Relaxed structures: amorphous C35H30N19Si16 at 2.327 g/cm³

A learned potential made each cell by melting and quenching, and DFT then relaxed it at 0 K.

A cell of the glass, at a fixed density (C44H38N24Si20), relaxed in r2SCAN+rVV10:
126
Lattice="10.1484 0 0 0 10.1484 0 0 0 10.1484" pbc="T T T"
N 1.224 5.494 0.039
C 9.075 3.78 0.223
C 6.492 0.649 0.271
C 5.299 1.329 0.498
Si 0.785 1.093 0.608
N 1.337 2.73 0.775
C 4.581 6.747 0.837
H 6.295 5.505 0.87
H 7.978 7.638 0.911
C 4.017 8.155 0.856
Si 2.146 8.548 0.912
Si 7.862 1.594 1.023
C 8.404 4.73 1.079
C 4.163 4.395 1.24
H 7.365 4.47 1.209
N 1.967 0.076 1.44
N 9.405 0.748 1.462
C 8.923 5.902 1.53
Si 0.647 5.976 1.601
C 5.808 6.155 1.57
H 4.53 8.796 1.575
H 7.08 9.178 1.815
C 4.449 5.685 1.93
C 8.086 7.114 1.87
N 3.835 3.288 2.006
N 1.159 7.588 2.03
Si 5.163 2.136 2.111
N 6.926 2.389 2.325
Si 2.068 3.216 2.271
C 6.709 6.886 2.473
H 8.662 7.803 2.489
H 5.832 10.003 2.624
N 1.279 4.75 2.707
H 2.774 6.391 2.729
C 6.676 9.356 2.809
Si 2.724 0.488 3.009
Si 9.365 0.439 3.168
N 4.349 1.044 3.154
C 3.739 6.136 3.154
C 6.068 8.032 3.292
N 1.833 2 3.509
Si 1.351 8.247 3.628
C 7.736 9.962 3.634
N 2.925 9 3.666
Si 7.774 2.856 3.767
Si 4.251 7.788 3.84
H 4.855 0.616 3.917
N 9.322 2.066 3.914
H 8.019 4.307 3.857
C 6.75 6.83 3.965
H 3.858 4.12 4.052
N 0.344 9.599 4.108
C 3.502 5.116 4.297
Si 1.664 5.232 4.353
H 6.032 6.131 4.396
H 8.64 7.758 4.469
H 8.61 5.998 4.687
Si 0.633 2.458 4.754
N 1.296 6.933 4.753
C 8.019 6.916 4.768
C 7.502 0.223 4.926
C 6.535 2.425 5.06
H 3.987 5.417 5.227
N 0.844 4.105 5.378
C 6.492 1.118 5.464
H 3.8 1.833 5.522
C 4.382 7.398 5.627
C 5.963 3.466 5.833
H 7.771 7.089 5.822
H 5.488 9.11 5.801
Si 0.036 9.977 5.812
H 4.217 0.103 5.961
H 2.91 3.24 6.01
H 6.561 4.37 5.952
H 5.427 7.405 5.962
C 8.34 10.035 6.054
N 0.662 1.423 6.165
C 3.655 2.515 6.358
Si 1.68 7.482 6.373
C 5.003 9.75 6.533
C 4.847 3.369 6.604
C 3.519 7.858 6.556
H 8.248 5.241 6.682
C 6.143 0.599 6.806
N 0.791 8.892 6.887
Si 0.415 4.635 6.999
N 8.879 4.675 7.225
C 7.488 10.059 7.156
N 1.188 6.166 7.386
H 3.329 0.732 7.495
H 5.908 1.411 7.493
C 4.285 8.761 7.509
C 3.133 1.791 7.614
H 8.424 3.864 7.625
H 8.936 7.246 7.583
Si 1.289 1.842 7.757
C 4.772 4.162 7.762
H 5.285 5.116 7.78
H 6.602 7.044 7.781
H 5.015 8.184 8.072
N 0.9 3.47 8.182
H 3.616 9.239 8.22
C 7.696 9.679 8.492
C 8.583 7.384 8.606
Si 0.464 9.231 8.577
C 7.153 6.875 8.712
H 5.68 10.087 8.696
C 3.827 2.229 8.874
C 4.273 3.623 8.918
H 7.152 5.799 8.906
N 3.474 6.397 8.874
N 0.798 0.728 9.024
Si 1.827 6.537 8.962
C 8.834 8.867 9
H 9.226 6.755 9.228
C 6.598 10.051 9.251
H 3.826 0.257 9.471
H 6.592 7.375 9.503
N 1.466 8.178 9.492
C 4.204 1.241 9.717
Si 0.691 3.899 9.821
C 4.212 5.958 9.806
N 8.58 2.631 10.025
C 4.337 4.501 10.048
H 4.307 8.578 10.036
H 8.819 8.949 10.096

A cell of the glass, at a fixed density (C44H38N24Si20), relaxed in r2SCAN+rVV10:
126
Lattice="10.1484 0 0 0 10.1484 0 0 0 10.1484" pbc="T T T"
C 5.576 5.356 0.014
N 7.079 0.625 0.143
C 8.742 3.975 0.055
H 0.492 2.937 0.171
C 5.81 3.901 0.162
C 0.742 7.401 0.221
H 9.433 8.853 0.161
Si 1.058 0.227 0.253
C 2.037 4.966 0.736
H 2.515 5.936 0.794
N 9.746 1.011 0.872
C 5.669 7.722 0.971
H 8.617 3.677 1.105
C 5.921 6.207 1.1
H 1.322 7.333 1.132
Si 3.936 9.894 1.054
H 3.089 3.099 1.192
C 5.551 3.292 1.327
N 2.329 0.263 1.447
H 5.765 2.248 1.392
N 4.288 8.193 1.446
N 6.715 8.51 1.61
Si 6.632 0.066 1.676
C 2.698 4.005 1.671
H 8.77 5.908 2.028
N 5.031 0.526 2.136
C 6.671 5.699 2.223
Si 9.376 0.248 2.396
H 1.994 3.66 2.446
C 3.819 4.789 2.388
N 9.457 8.676 2.468
C 5.106 3.893 2.614
C 7.966 6.234 2.708
Si 7.894 8.015 2.739
N 3.631 5.968 2.78
N 7.741 0.603 2.874
C 6.368 4.572 3.034
H 0.543 6.445 3.013
Si 3.658 7.651 3.006
Si 1.978 0.045 3.172
N 2.136 8.463 3.251
H 9.353 3.031 3.427
N 0.421 0.686 3.54
Si 0.529 7.845 3.513
Si 4.62 1.236 3.633
N 4.685 2.938 3.61
C 7.342 4.368 4.058
C 8.124 5.576 4.069
N 3.034 0.872 4.218
C 7.254 8.324 4.448
Si 7.244 0.015 4.466
C 9.298 2.997 4.525
C 4.632 7.911 4.604
N 5.711 0.669 4.844
H 7.242 2.428 4.782
H 2.494 5.749 4.753
H 9.965 3.785 4.875
C 6.008 7.668 4.926
Si 9.875 1.284 5.016
C 7.862 3.29 5.001
H 4.612 5.14 5.037
H 0.75 5.673 5.031
Si 4.241 3.726 5.088
N 0.1 8.13 5.087
N 8.551 5.989 5.207
C 1.731 5.606 5.513
Si 8.717 7.71 5.53
N 8.437 0.506 5.589
C 2.562 3.312 5.655
Si 2.523 1.5 5.788
H 2.151 8.879 5.776
C 3.954 7.736 5.889
C 1.756 4.277 6.156
H 1.731 6.433 6.22
C 6.05 6.934 6.15
N 0.908 1.12 6.256
N 5.095 2.882 6.327
Si 5.283 1.162 6.42
C 2.868 8.361 6.401
H 6.919 6.432 6.537
C 7.761 3.39 6.595
H 6.967 4.115 6.745
H 7.318 2.439 6.836
C 4.844 7.032 6.801
N 3.661 0.808 6.915
H 4.617 3.175 7.183
Si 8.076 10.133 7.201
H 0.311 5.279 7.268
C 8.441 8.305 7.287
C 0.922 4.383 7.404
H 9.515 8.36 7.522
N 6.405 0.538 7.579
Si 0.472 1.538 7.875
C 8.673 3.658 7.858
C 2.657 8.425 7.865
H 8.621 4.751 7.975
H 1.577 8.401 8.009
H 1.72 4.693 8.101
H 5.895 5.168 8.122
C 4.536 6.704 8.141
C 0.045 3.379 8.158
H 6.08 3.457 8.244
N 9.157 0.726 8.301
Si 3.126 0.094 8.353
H 7.813 6.535 8.432
C 7.719 7.626 8.438
H 6.658 7.853 8.399
H 2.548 6.44 8.628
C 3.263 7.27 8.667
C 5.305 5.762 8.816
H 9.949 6.348 8.834
N 1.704 0.924 8.942
H 0.179 8.766 8.857
Si 5.893 1.104 9.162
C 6.378 3.048 9.198
C 7.981 3.09 9.203
H 8.082 7.972 9.41
N 4.379 0.256 9.581
C 0.436 6.278 9.712
H 3.349 7.496 9.733
Si 8.549 1.347 9.785
C 0.076 3.777 9.763
C 0.301 8.73 9.934
H 5.662 7.946 10.046
C 0.912 4.963 10.138
H 8.453 5.03 10.125

A cell of the glass, at a fixed density (C45H38N24Si21), relaxed in r2SCAN+rVV10:
128
Lattice="10.2401 0 0 0 10.2401 0 0 0 10.2401" pbc="T T T"
C 8.963 8.524 0.125
C 9.621 2.331 0.175
H 8.894 3.12 0.349
Si 9.02 5.705 0.431
C 0.699 9.933 0.424
N 0.292 4.992 0.517
H 1.373 9.079 0.469
H 8.029 0.408 0.722
H 5.348 6.654 0.666
C 1.085 0.842 1.025
Si 6.16 4.424 1.032
H 2.572 7.452 0.981
C 9.352 7.496 1.125
C 3.547 0.323 1.179
Si 6.004 1.345 1.346
C 0.069 1.884 1.276
H 2.692 3.825 1.348
C 5.027 5.838 1.329
H 0.162 7.586 1.418
N 7.729 5.092 1.47
N 7.553 0.725 1.558
C 2.403 0.93 1.593
C 1.076 5.223 1.558
H 3.898 8.283 1.753
C 3.201 7.46 1.883
N 5.931 2.991 2.001
C 2.212 4.577 1.968
C 3.915 6.148 2.019
H 7.023 8.528 2.015
C 4.689 0.344 2.154
H 0.819 6.038 2.256
H 5.105 9.573 2.266
H 2.464 1.475 2.535
Si 8.356 8.204 2.545
H 9.194 3.098 2.627
H 1.793 9.483 2.612
C 9.8 2.192 2.736
Si 8.47 0.879 2.951
C 3.098 5.301 2.959
H 4.342 0.684 3.133
Si 8.211 5.299 3.113
C 2.326 7.601 3.106
H 5.836 7.021 3.222
H 9.674 5.205 3.266
N 9.113 9.555 3.32
C 1.612 8.713 3.355
H 1.949 3.575 3.522
H 3.729 4.628 3.537
Si 6.309 2.964 3.712
C 2.421 6.35 3.855
C 7.885 6.986 3.952
C 6.504 7.195 4.068
H 5.972 9.836 4.101
N 7.487 4.176 4.179
C 7.2 1.404 4.259
N 1.923 2.981 4.379
H 4.101 7.346 4.4
Si 0.226 9.327 4.37
Si 0.345 2.269 4.512
H 4.519 9.003 4.533
C 6.579 0.173 4.785
N 4.971 3.172 4.759
N 0.689 0.626 5.031
H 7.839 1.822 5.044
C 4.509 8.07 5.095
C 2.303 6.255 5.199
Si 3.342 2.738 5.273
C 5.897 7.552 5.353
N 9.978 8.249 5.637
H 2.377 5.283 5.665
Si 8.581 7.29 5.677
N 3.471 1.02 5.831
Si 8.209 4.263 5.79
N 9.442 2.979 5.867
H 5.772 6.57 5.863
C 7.087 9.767 5.9
H 3.163 9.223 6.042
N 2.311 7.367 6.078
H 8.966 0.406 6.223
C 3.518 8.222 6.215
C 6.878 8.324 6.246
N 9.017 5.729 6.329
Si 1.813 0.661 6.371
Si 5.291 3.572 6.425
Si 4.93 0.652 6.715
N 3.558 3.834 6.653
C 8.02 0.31 6.779
N 6.75 4.432 6.824
H 7.665 1.342 6.894
Si 0.938 8.041 6.854
N 1.488 2.079 7.181
N 5.51 2.128 7.357
N 1.445 9.586 7.39
Si 10.166 2.726 7.529
C 3.999 8.293 7.699
C 6.412 8.343 7.735
Si 2.349 3.427 7.843
N 0.741 4.251 7.93
Si 9.866 5.572 7.908
C 5.074 9.368 7.94
H 2.778 5.89 7.994
N 0.332 7.107 8.128
C 8.286 9.967 8.108
C 5.899 6.929 8.202
C 4.549 7.007 8.235
H 3.087 8.544 8.226
H 1.059 9.921 8.269
Si 6.858 5.219 8.426
C 7.531 8.883 8.54
C 3.529 6.08 8.765
C 9.181 0.362 9.02
C 9.566 1.76 9.024
Si 5.111 2.627 9
N 8.498 5.421 9.006
N 3.388 2.926 9.147
H 0.71 7.278 9.053
H 3.925 5.164 9.182
H 6.724 1.047 9.337
C 4.879 10.113 9.347
N 6.072 4.046 9.53
H 2.981 6.586 9.569
C 7.758 8.279 9.745
C 5.72 1.07 9.778
H 3.061 9.15 9.807
H 2.944 2.49 9.954
C 9.662 9.694 10.048
H 7.1 7.498 10.099
C 3.791 9.875 10.126

A cell of the glass, at a fixed density (C44H38N24Si20), relaxed in r2SCAN+rVV10:
126
Lattice="10.1484 0 0 0 10.1484 0 0 0 10.1484" pbc="T T T"
C 9.333 0.93 0.12
Si 5.28 3.948 0.117
C 1.288 5.472 0.061
Si 6.521 9.43 0.125
Si 2.13 8.894 0.265
N 4.5 5.456 0.386
Si 3.987 1.172 0.596
N 8.598 6.288 0.609
N 3.247 7.618 0.673
N 0.497 8.329 0.682
N 4.065 2.878 0.828
C 9.519 3.351 0.812
N 6.828 3.887 0.89
Si 4.975 7.078 0.878
N 2.529 0.289 1.074
C 8.806 2.006 1.103
N 7.919 8.907 1.137
Si 9.523 9.545 1.144
C 5.73 0.641 1.224
H 3.276 3.392 1.198
Si 8.329 4.725 1.296
C 1.114 4.929 1.408
Si 6.938 2.222 1.539
C 0.621 3.545 1.566
Si 7.659 7.304 1.72
H 4.489 9.21 1.972
H 9.207 1.758 2.086
N 6.084 7.007 2.109
C 1.357 2.672 2.311
C 5.205 9.95 2.325
Si 1.607 0.836 2.438
H 1.618 7.952 2.393
N 0.092 0.01 2.638
H 3.39 6.009 2.636
C 1.285 5.475 2.695
H 2.17 3.163 2.848
H 6.226 4.774 3.003
C 2.496 6.195 3.23
N 8.625 6.781 3.234
H 5.357 2.45 3.27
C 6.434 2.661 3.34
C 8.914 5.284 3.285
C 2.15 7.655 3.281
H 3.041 8.263 3.405
H 3.564 0.267 3.521
H 3.713 4.064 3.458
C 0.352 5.223 3.675
C 5.379 9.877 3.665
N 2.606 0.468 3.777
C 6.476 4.153 3.869
H 7.697 9.082 4.049
C 7.019 1.54 4.103
H 1.463 7.837 4.105
H 4.858 9.048 4.143
Si 9.58 0.248 4.201
C 9.048 7.491 4.24
H 8.833 2.385 4.306
H 6.01 6.427 4.35
N 8.358 1.492 4.363
C 7.939 4.648 4.377
C 6.242 0.441 4.489
C 3.753 4.37 4.509
H 8.482 3.744 4.644
C 8.646 8.84 4.55
C 2.689 5.596 4.657
C 5.302 4.516 4.907
C 1.163 5.165 5.009
H 9.716 7.023 4.952
H 3.36 3.525 5.088
N 0.607 0.959 5.247
Si 2.094 0.059 5.325
C 5.666 5.95 5.291
H 6.655 8.211 5.33
H 1.158 4.115 5.353
C 3.235 6.711 5.529
H 8.52 8.89 5.637
C 7.953 5.388 5.691
H 5.427 3.889 5.797
H 0.784 5.769 5.845
C 4.582 6.802 5.763
C 6.213 0.068 5.921
H 4.873 1.77 5.994
C 2.661 7.97 6.074
N 1.398 8.687 6.064
C 6.847 5.918 6.229
C 6.26 8.719 6.2
H 8.853 5.339 6.306
H 7.095 0.517 6.381
C 3.583 0.085 6.518
C 4.969 0.818 6.53
H 9.229 3.536 6.496
C 4.938 8.044 6.498
C 3.715 8.78 6.452
Si 0.191 1.382 6.838
N 9.153 2.607 6.885
H 6.987 8.563 7
H 7.06 3.971 7.076
H 2.997 6.674 7.606
N 9.575 10.136 7.556
N 1.642 1.779 7.703
C 8.064 2.331 7.73
C 6.725 6.266 7.693
Si 0.548 8.735 7.708
C 7.002 3.173 7.797
H 4.904 3.431 7.905
H 7.6 6.858 8.001
Si 2.718 0.474 8.112
H 0.925 4.73 8.151
Si 5.175 7.194 8.209
Si 5.476 1.22 8.304
H 6.842 5.357 8.297
N 3.627 6.356 8.337
N 9.976 7.342 8.281
H 1.515 2.521 8.389
Si 8.436 0.733 8.644
C 5.712 3.058 8.57
N 1.88 9.275 8.743
H 9.403 3.139 8.787
N 6.829 0.217 8.866
N 4.04 0.781 9.111
C 0.707 4.556 9.201
C 9.919 3.659 9.553
N 5.653 8.029 9.703
Si 3.03 6.15 9.909
Si 10.033 6.956 9.903
H 0.207 1.221 9.974

A cell of the glass, at a fixed density (C44H38N24Si20), relaxed in r2SCAN+rVV10:
126
Lattice="10.1484 0 0 0 10.1484 0 0 0 10.1484" pbc="T T T"
N 8.203 0.514 0.213
H 4.697 4.282 0.234
Si 7.635 2.13 0.473
C 2.176 5.626 0.457
C 1.232 10.111 0.458
C 0.837 2.183 0.618
C 2.2 9.153 0.652
C 0.998 3.565 0.758
C 4.457 6.298 0.756
N 8.964 7.989 0.837
H 4.829 8.353 0.752
C 4.84 4.892 1.125
C 5.168 7.378 1.094
C 4.328 0.691 1.206
H 5.902 4.877 1.356
N 8.166 5.299 1.351
Si 8.965 9.673 1.365
H 6.093 9.804 1.527
H 3.535 1.324 1.603
C 0.538 0.164 1.75
C 1.786 5.943 1.775
Si 7.96 6.955 1.85
C 0.571 1.621 1.861
N 6.293 7.384 1.933
C 5.303 0.241 1.999
H 3.161 3.777 1.969
C 2.215 8.837 2.066
N 7.821 2.539 2.161
C 0.534 3.903 2.178
C 4.171 4.103 2.229
H 2.183 6.848 2.18
H 4.782 3.202 2.272
Si 8.704 4.045 2.462
H 2.978 8.215 2.515
H 6.201 8.116 2.631
C 1.138 5.152 2.675
C 1.163 9.416 2.74
C 0.641 2.575 2.911
N 8.195 9.94 2.892
Si 7.377 1.273 3.3
C 5.589 0.631 3.389
H 3.802 5.826 3.442
N 8.346 7.245 3.52
H 4.377 2.407 3.62
C 4.138 4.792 3.587
H 3.529 0.944 3.903
C 0.504 9.007 3.984
H 5.798 9.876 3.997
C 4.499 1.433 4.07
N 8.442 4.479 4.115
C 1.064 5.649 4.083
Si 8.794 8.85 4.081
C 0.824 2.331 4.229
H 3.359 4.276 4.192
H 0.182 6.263 4.241
C 5.427 4.787 4.272
H 1.91 6.308 4.276
H 3.134 9.223 4.521
H 0.903 1.307 4.577
Si 7.924 6.052 4.664
H 1.06 4.875 4.843
N 7.714 1.757 4.949
H 0.962 3.121 4.95
C 1.164 8.578 5.071
C 6.144 5.696 5.154
Si 7.723 3.449 5.313
H 4.867 7.344 5.264
C 6.001 4.074 5.372
C 2.588 8.789 5.36
N 8.042 9.18 5.617
H 3.324 5.759 5.705
H 3.064 7.859 5.669
Si 4.613 1.617 5.906
H 0.593 8.124 5.883
C 5.281 6.636 6
Si 7.338 0.547 6.135
N 8.681 6.55 6.173
N 5.621 0.262 6.427
N 3.07 1.312 6.542
C 5.186 3.413 6.476
C 4.044 5.829 6.524
H 0.224 0.302 6.623
H 0.417 2.277 6.625
Si 7.838 7.926 6.824
N 8.333 3.839 6.891
Si 2.527 9.875 6.897
C 4.18 4.388 7.072
C 6.008 7.526 7.083
H 2.745 2.011 7.201
N 0.731 4.913 7.247
Si 9.228 5.321 7.222
H 5.88 3.155 7.295
H 3.537 6.428 7.28
C 0.827 0.076 7.508
Si 5.181 9.138 7.637
N 7.975 1.087 7.662
C 0.446 2.488 7.699
C 1.089 3.821 7.831
Si 8.745 2.591 8.012
H 6.053 6.974 8.031
H 0.395 9.352 7.967
C 3.381 4.094 8.081
H 6.54 5.005 8.102
N 3.478 8.97 8.065
H 1.117 6.685 8.334
C 0.864 1.253 8.411
N 8.418 8.542 8.351
H 4.018 1.439 8.711
C 2.256 3.975 8.751
N 9.027 5.916 8.86
N 1.001 7.566 8.861
Si 7.648 10.009 8.888
N 6.487 4.981 9.114
H 3.559 5.89 9.062
N 5.947 9.747 9.058
Si 9.47 7.53 9.337
H 5.851 5.701 9.434
Si 2.608 8.095 9.362
H 5.942 3.148 9.488
N 8.516 3.225 9.615
Si 4.995 0.955 9.682
C 1.042 1.152 9.755
Si 8.063 4.887 9.811
N 6.086 2.24 9.944
C 3.284 6.431 9.972
C 1.805 4.384 10.104

A cell of the glass, at a fixed density (C44H38N24Si20), relaxed in r2SCAN+rVV10:
126
Lattice="10.1484 0 0 0 10.1484 0 0 0 10.1484" pbc="T T T"
H 0.837 7.102 0.036
C 6.088 7.032 0.246
C 7.938 3.987 0.344
H 1.258 9.387 0.393
C 4.541 3.672 0.517
H 2.891 8.316 0.495
C 6.461 9.707 0.617
C 7.453 2.783 0.696
C 6.079 0.856 0.841
C 4.893 5.063 0.764
Si 0.11 2.793 0.941
N 1.571 3.687 1.038
C 9.131 4.322 1.122
C 10.062 5.531 1.074
H 9.308 8.274 1.125
H 3.466 1.419 1.331
H 9.164 9.989 1.348
C 1.051 9.243 1.448
H 7.925 2.279 1.537
H 4.547 3.134 1.464
H 2.4 6.548 1.562
C 5.948 7.542 1.571
C 6.16 8.903 1.739
C 9.713 9.112 1.702
H 9.652 6.299 1.753
H 1.545 8.333 1.806
C 1.066 4.857 1.863
H 3.674 9.919 1.862
C 4.639 5.607 2.032
H 1.497 10.063 2.017
C 3.907 0.809 2.114
C 5.433 0.955 2.193
C 2.212 5.721 2.243
H 0.115 0.948 2.319
N 10.024 1.919 2.384
C 5.193 6.768 2.467
C 8.907 4.335 2.622
H 5.713 1.885 2.702
C 3.475 5.062 2.707
H 3.407 3.996 2.896
H 8.333 5.229 2.904
C 6.011 9.833 2.883
H 8.363 3.473 2.998
H 3.415 1.054 3.06
C 0.238 4.394 3.082
C 9.529 8.863 3.184
H 7.044 10.099 3.17
H 4.92 7.123 3.443
H 10.03 7.906 3.395
H 8.48 8.706 3.449
C 2.712 5.918 3.648
H 6.274 4.135 3.732
H 0.33 5.216 3.766
H 3.093 6.923 3.844
Si 0.478 2.72 3.905
H 4.226 9.345 3.997
H 8.627 6.765 4.145
C 5.318 9.335 4.106
H 5.135 5.17 4.279
H 5.598 8.31 4.312
N 1.131 1.121 4.423
N 5.495 4.231 4.378
Si 0.036 9.94 4.567
H 4.81 1.794 4.803
H 7.032 7.189 4.949
C 8.037 6.787 5.05
C 5.761 1.372 5.14
N 2.04 3.359 5.094
N 9.39 3.108 5.212
Si 2.272 5.049 5.195
C 5.799 10.082 5.321
N 6.679 2.227 5.496
N 0.729 5.718 5.541
N 8.962 0.371 5.631
H 6.791 9.739 5.641
Si 1.939 1.822 5.765
N 0.754 8.88 5.775
Si 8.382 1.919 5.894
Si 5.894 3.82 5.988
Si 9.638 4.617 6.04
C 8.15 5.657 6.02
H 2.564 10.017 6.074
N 3.156 0.703 6.248
Si 4.468 7.169 6.182
N 3.48 5.714 6.271
Si 0.451 7.242 6.264
C 8.748 7.057 6.361
C 6.935 5.167 6.727
Si 4.567 10.001 6.775
N 4.521 3.336 6.996
Si 0.009 9.902 7.042
N 3.799 8.467 7.145
N 0.762 1.609 7.176
C 8.178 7.804 7.474
N 8.198 2.236 7.604
N 10.122 4.331 7.719
Si 3.917 4.849 7.671
N 1.357 7.041 7.707
C 6.508 5.934 7.794
C 8.661 9.081 7.838
N 5.454 0.817 7.903
Si 9.787 2.699 8.093
C 7.202 7.151 8.234
Si 4.462 2.164 8.286
Si 2.391 8.322 8.264
N 1.326 9.662 8.378
Si 7.11 1.234 8.515
Si 1.076 5.499 8.496
C 5.309 5.648 8.525
Si 1.503 1.156 8.727
N 2.596 4.709 8.759
C 7.913 9.79 8.791
N 2.926 1.992 9.128
H 5.988 3.74 9.107
C 6.841 7.734 9.45
H 9.467 6.621 9.508
N 0.177 1.973 9.574
C 5.406 2.974 9.616
H 7.612 4.553 9.623
H 4.181 7.807 9.704
N 3.229 8.129 9.719
C 7.102 9.084 9.653
C 5.392 5.912 9.921
Si 2.77 3.548 10.013
C 0.24 6.215 9.954
C 6.459 1.992 10.119
